Relaxed crystal structures

PdP2O6 (Pmna), relaxed in r2SCAN+rVV10:
{"group": "Pmna", "cell": {"a": 12.518, "b": 4.473, "c": 4.169}, "sites": [["Pd", "2a", 0, 0, 0], ["P", "4f", 0.1719, 0.5, 0], ["O", "4g", 0.25, 0.342, 0.25], ["O", "8i", 0.1133, 0.2642, 0.8159]]}

PdP2O6 (Pmna), relaxed in r2SCAN:
{"group": "Pmna", "cell": {"a": 12.485, "b": 4.583, "c": 4.268}, "sites": [["Pd", "2a", 0, 0, 0], ["P", "4f", 0.1722, 0.5, 0], ["O", "4g", 0.25, 0.3524, 0.25], ["O", "8i", 0.1136, 0.2643, 0.8288]]}

Ag2VO2(PO4) (C2/m), relaxed in r2SCAN+rVV10:
{"group": "C2/m", "cell": {"a": 12.176, "b": 6.233, "c": 6.28, "beta": 90.95}, "sites": [["Ag", "8j", 0.1189, 0.245, 0.1109], ["V", "4i", 0.383, 0, 0.414], ["P", "4i", 0.1504, 0, 0.646], ["O", "4i", 0.0891, 0, 0.8561], ["O", "4i", 0.2761, 0, 0.683], ["O", "4i", 0.2943, 0, 0.217], ["O", "4i", 0.494, 0, 0.7077], ["O", "8j", 0.1183, 0.1988, 0.5133]]}

Hg2PO3F (Ibam), relaxed in r2SCAN+rVV10:
{"group": "Ibam", "cell": {"a": 9.09, "b": 12.446, "c": 8.552}, "sites": [["Hg", "16k", 0.2149, 0.1004, 0.224], ["P", "8j", 0.0436, 0.7473, 0], ["O", "8j", 0.0636, 0.1606, 0], ["O", "16k", 0.1355, 0.2587, 0.3513], ["F", "8j", 0.0474, 0.3604, 0]]}

K4Pd(PO4)2 (P-1), relaxed in r2SCAN+rVV10:
{"group": "P-1", "cell": {"a": 5.752, "b": 6.058, "c": 7.074, "alpha": 86.74, "beta": 80.69, "gamma": 81}, "sites": [["K", "2i", 0.2681, 0.7685, 0.4956], ["K", "2i", 0.3577, 0.3161, 0.1376], ["Pd", "1a", 0, 0, 0], ["P", "2i", 0.1995, 0.2566, 0.7189], ["O", "2i", 0.0647, 0.7205, 0.1716], ["O", "2i", 0.2078, 0.2294, 0.5057], ["O", "2i", 0.3301, 0.4425, 0.7602], ["O", "2i", 0.3063, 0.0288, 0.8164]]}

K4Pd(PO4)2 (P-1), relaxed in r2SCAN+rVV10:
{"group": "P-1", "cell": {"a": 5.043, "b": 7.643, "c": 5.939, "alpha": 99.68, "beta": 75.68, "gamma": 86.77}, "sites": [["K", "2i", 0.7362, 0.1747, 0.595], ["K", "2i", 0.1827, 0.4406, 0.7524], ["Pd", "1a", 0, 0, 0], ["P", "2i", 0.4022, 0.2479, 0.1912], ["O", "2i", 0.298, 0.1677, -0.0275], ["O", "2i", 0.7267, 0.2233, 0.1082], ["O", "2i", 0.3218, 0.4499, 0.2573], ["O", "2i", 0.2944, 0.1592, 0.4022]]}

YZnPO (R-3m), relaxed in r2SCAN+rVV10:
{"group": "R-3m", "cell": {"a": 3.866, "c": 30.182}, "sites": [["Y", "6c", 0, 0, 0.1201], ["Zn", "6c", 0, 0, 0.3039], ["P", "6c", 0, 0, 0.3879], ["O", "6c", 0, 0, 0.1946]]}
